Relaxed surfaces of Li2Pd5Te (I4/mmm)

Miller indices refer to the conventional cell with roughly a = 5.8 Å, c = 7.4 Å. A slab's termination, or an adsorbate's site, needn't be the most stable one. Unless it was free, the lattice is the bulk crystal's, which may come from another functional.

A (001) slab with Li4Pd3Te3 beyond the crystal's formula (Li14Pd28Te8), relaxed in r2SCAN:
50
Lattice="5.7471 0 0 0 11.4942 0 0 0 25.2322" pbc="T T F"
Te 2.874 2.908 7.23
Te 2.874 8.587 7.228
Li 2.874 -0.001 7.292
Li 0 2.929 7.305
Li 0 8.565 7.306
Pd 1.432 1.433 8.994
Pd 4.315 1.433 8.994
Pd 1.438 4.334 9.015
Pd 4.309 4.334 9.015
Pd 1.439 7.163 9.017
Pd 4.308 7.163 9.017
Pd 1.433 10.059 8.996
Pd 4.314 10.059 8.996
Te 0 11.491 10.746
Li 0 2.888 10.775
Pd 2.874 2.877 10.816
Li 2.874 5.749 10.823
Te 0 5.751 10.758
Li 0 8.607 10.782
Pd 2.874 8.618 10.823
Li 2.874 11.493 10.798
Pd 1.436 1.436 12.607
Pd 4.312 1.436 12.607
Pd 1.437 4.31 12.616
Pd 4.31 4.31 12.616
Pd 1.438 7.184 12.625
Pd 4.309 7.184 12.625
Pd 1.437 10.057 12.616
Pd 4.31 10.057 12.616
Pd 0 0.003 14.41
Li 2.874 0.014 14.45
Li 0 2.871 14.409
Pd 0 5.743 14.416
Li 0 8.622 14.434
Te 2.874 2.87 14.474
Li 2.874 5.733 14.457
Te 2.874 8.624 14.486
Pd 1.435 1.458 16.215
Pd 4.313 1.458 16.215
Pd 1.436 4.286 16.217
Pd 4.312 4.286 16.217
Pd 1.441 7.188 16.238
Pd 4.306 7.188 16.238
Pd 1.44 10.056 16.236
Pd 4.307 10.056 16.236
Li 2.874 0.055 17.926
Li 2.874 5.691 17.927
Li 0 8.621 17.94
Te 0 0.034 18.004
Te 0 5.713 18.002

A (001) slab with Li4Pd4Te2 beyond the crystal's formula (Li8Pd14Te4), relaxed in r2SCAN:
26
Lattice="5.7471 0 0 0 5.7471 0 0 0 25.2322" pbc="T T F"
Te 2.874 2.874 7.164
Li 2.874 0 7.312
Li 0 2.874 7.312
Pd 1.434 1.434 8.994
Pd 4.313 1.434 8.994
Pd 1.434 4.313 8.994
Pd 4.313 4.313 8.994
Te 0 0 10.738
Li 2.874 0 10.814
Li 0 2.874 10.814
Pd 2.874 2.874 10.815
Pd 1.437 1.437 12.616
Pd 4.31 1.437 12.616
Pd 1.437 4.31 12.616
Pd 4.31 4.31 12.616
Pd 0 0 14.418
Li 2.874 0 14.418
Li 0 2.874 14.418
Te 2.874 2.874 14.494
Pd 1.439 1.439 16.238
Pd 4.308 1.439 16.238
Pd 1.439 4.308 16.238
Pd 4.308 4.308 16.238
Li 2.874 0 17.92
Li 0 2.874 17.92
Te 0 0 18.068

A (001) slab with Li2Pd4Te2 beyond the crystal's formula (Li6Pd14Te4), relaxed in r2SCAN:
24
Lattice="5.7471 0 0 0 5.7471 0 0 0 25.2322" pbc="T T F"
Li 0 2.874 7.282
Te 2.874 2.874 7.292
Pd 1.436 1.413 9.005
Pd 4.311 1.413 9.005
Pd 1.436 4.334 9.005
Pd 4.311 4.334 9.005
Li 0 2.874 10.745
Te 0 0 10.765
Li 2.874 0 10.808
Pd 2.874 2.874 10.819
Pd 1.437 1.437 12.616
Pd 4.31 1.437 12.616
Pd 1.437 4.31 12.616
Pd 4.31 4.31 12.616
Pd 0 0 14.413
Li 0 2.874 14.424
Li 2.874 0 14.487
Te 2.874 2.874 14.468
Pd 1.437 1.46 16.227
Pd 4.31 1.46 16.227
Pd 1.437 4.287 16.227
Pd 4.31 4.287 16.227
Te 0 0 17.94
Li 2.874 0 17.95

A (001) slab with Li4Te2 beyond the crystal's formula (Li16Pd30Te8), relaxed in r2SCAN:
54
Lattice="8.1276 0 0 0 8.1276 0 0 0 25.2322" pbc="T T F"
Te 4.064 0 7.186
Te 0 4.064 7.172
Pd 4.064 4.064 7.157
Li 2.085 2.086 7.261
Li 6.043 2.086 7.261
Li 2.085 6.041 7.261
Li 6.043 6.041 7.261
Pd 2.027 0 8.976
Pd 6.101 0 8.976
Pd 0 2.029 8.97
Pd 4.064 2.041 9.005
Pd 2.036 4.064 8.998
Pd 6.091 4.064 8.998
Pd 0 6.099 8.97
Pd 4.064 6.087 9.005
Te 0 0 10.717
Pd 4.064 0 10.804
Li 2.032 2.025 10.804
Li 6.096 2.025 10.804
Pd 0 4.064 10.8
Te 4.064 4.064 10.811
Li 2.032 6.103 10.804
Li 6.096 6.103 10.804
Pd 2.032 0 12.616
Pd 6.096 0 12.616
Pd 0 2.015 12.596
Pd 4.064 2.015 12.636
Pd 2.032 4.064 12.616
Pd 6.096 4.064 12.616
Pd 0 6.113 12.596
Pd 4.064 6.113 12.636
Pd 0 0 14.428
Li 2.032 2.025 14.428
Li 6.096 2.025 14.428
Te 0 4.064 14.421
Pd 4.064 4.064 14.432
Li 2.032 6.103 14.428
Li 6.096 6.103 14.428
Te 4.064 0 14.515
Pd 0 2.041 16.227
Pd 2.028 4.064 16.234
Pd 6.1 4.064 16.234
Pd 0 6.087 16.227
Pd 2.037 0 16.256
Pd 6.091 0 16.256
Pd 4.064 2.029 16.262
Pd 4.064 6.099 16.262
Te 0 0 18.046
Li 1.979 2.086 17.971
Li 6.148 2.086 17.971
Li 1.979 6.041 17.971
Li 6.148 6.041 17.971
Pd 0 4.064 18.075
Te 4.064 4.064 18.06

A (001) slab with Li2Te2 beyond the crystal's formula (Li14Pd30Te8), relaxed in r2SCAN:
52
Lattice="5.7471 0 0 0 11.4942 0 0 0 25.2322" pbc="T T F"
Pd 0 0.003 7.16
Li 2.874 0.001 7.218
Te 2.874 2.929 7.24
Te 2.874 8.568 7.237
Li 0 2.859 7.264
Li 0 8.637 7.261
Pd 1.436 1.435 8.986
Pd 4.312 1.435 8.986
Pd 1.438 4.334 9.013
Pd 4.309 4.334 9.013
Pd 1.437 7.163 9.011
Pd 4.31 7.163 9.011
Pd 1.435 10.062 8.984
Pd 4.312 10.062 8.984
Te 0 0.002 10.787
Li 2.874 0 10.802
Li 0 2.884 10.771
Pd 2.874 2.863 10.809
Te 0 5.747 10.757
Li 2.874 5.748 10.807
Li 0 8.612 10.772
Pd 2.874 8.633 10.803
Pd 1.434 1.441 12.624
Pd 4.313 1.441 12.624
Pd 1.437 4.31 12.616
Pd 4.31 4.31 12.616
Pd 1.439 7.18 12.609
Pd 4.308 7.18 12.609
Pd 1.437 10.057 12.616
Pd 4.31 10.057 12.616
Li 0 2.873 14.426
Pd 0 5.758 14.424
Li 0 8.62 14.43
Te 2.874 8.618 14.445
Pd 0 11.482 14.429
Li 2.874 0.009 14.46
Te 2.874 2.874 14.476
Li 2.874 5.737 14.461
Pd 1.436 1.458 16.221
Pd 4.311 1.458 16.221
Pd 1.436 4.286 16.219
Pd 4.312 4.286 16.219
Pd 1.438 7.185 16.247
Pd 4.309 7.185 16.247
Pd 1.439 10.053 16.248
Pd 4.308 10.053 16.248
Te 0 0.052 17.995
Te 0 5.691 17.992
Li 2.874 5.762 17.968
Li 0 8.62 18.014
Li 2.874 11.477 17.971
Pd 2.874 8.618 18.072

A (001) slab with Li6PdTe3 beyond the crystal's formula (Li16Pd26Te8), relaxed in r2SCAN:
50
Lattice="5.7471 0 0 0 11.4942 0 0 0 25.2322" pbc="T T F"
Te 2.973 2.855 7.198
Te 2.819 8.576 7.201
Li 5.699 8.617 7.31
Li 2.924 11.492 7.305
Li 0.139 2.947 7.434
Li 2.676 5.621 7.502
Pd 1.515 1.423 8.997
Pd 4.391 1.43 9.021
Pd 4.326 4.311 9.016
Pd 1.355 7.206 9.047
Pd 4.258 7.152 8.981
Pd 4.306 10.049 9.007
Pd 1.425 10.068 8.99
Te 0.035 0.009 10.756
Li 2.904 -0.001 10.826
Li 0.08 2.91 10.783
Pd 2.895 2.881 10.781
Li 2.811 5.702 10.787
Te 5.704 5.748 10.76
Pd 2.86 8.614 10.821
Li 5.711 8.621 10.832
Pd 1.459 1.446 12.595
Pd 4.335 1.456 12.615
Pd 1.437 4.31 12.616
Pd 4.31 4.31 12.616
Pd 1.415 7.175 12.638
Pd 4.286 7.165 12.617
Pd 1.437 10.057 12.616
Pd 4.31 10.057 12.616
Pd 0.013 0.007 14.411
Li 2.91 0 14.4
Li 0.062 2.918 14.445
Li 2.794 5.71 14.449
Li 5.716 8.621 14.406
Te 2.917 2.872 14.472
Pd 5.726 5.74 14.451
Te 2.839 8.612 14.476
Pd 1.518 1.414 16.186
Pd 4.294 4.31 16.216
Pd 1.358 7.198 16.235
Pd 4.23 7.19 16.211
Pd 1.448 10.047 16.242
Pd 4.315 10.066 16.225
Pd 4.362 1.469 16.252
Li 0.197 2.999 17.73
Li 2.734 5.674 17.798
Li 2.922 0.004 17.922
Li 5.696 8.623 17.927
Te 0.055 0.045 18.031
Te 5.648 5.766 18.035

A (001) slab with Pd3Te3 beyond the crystal's formula (Li10Pd28Te8), relaxed in r2SCAN:
46
Lattice="8.1276 0 0 0 8.1276 0 0 0 25.2322" pbc="T T F"
Li 2.032 6.096 7.227
Te 8.098 0.03 7.343
Te 4.094 4.034 7.343
Pd 2.046 0.004 8.984
Pd 4.056 1.999 9.006
Pd 0.008 2.065 9.006
Pd 2.018 4.06 8.984
Pd 6.128 4.072 9.007
Pd 4.068 6.11 8.985
Pd 8.124 6.082 8.985
Pd 6.063 8.12 9.007
Li 2.032 6.096 10.739
Pd 8.124 0.006 10.81
Li 2.032 2.032 10.77
Li 6.096 2.032 10.75
Te 0.005 4.069 10.779
Pd 4.068 4.058 10.81
Li 6.096 6.096 10.771
Te 4.059 8.123 10.779
Pd 2.032 0 12.616
Pd 6.096 0 12.616
Pd -0.001 2.035 12.617
Pd 4.065 2.028 12.617
Pd 2.032 4.064 12.616
Pd 6.096 4.064 12.616
Pd -0.001 6.099 12.615
Pd 4.065 6.092 12.615
Pd 8.124 4.07 14.422
Pd 4.068 8.122 14.422
Te 0.005 0.005 14.453
Li 2.032 2.032 14.494
Li 6.096 2.032 14.461
Te 4.059 4.059 14.453
Li 2.032 6.096 14.463
Li 6.096 6.096 14.482
Pd 6.128 0.008 16.225
Pd 4.068 2.046 16.247
Pd 8.124 2.018 16.247
Pd 2.046 4.067 16.248
Pd 6.063 4.056 16.225
Pd 0.008 6.128 16.226
Pd 4.056 6.063 16.226
Pd 2.018 8.124 16.248
Te 8.098 4.093 17.889
Te 4.094 8.098 17.889
Li 2.032 2.032 18.006
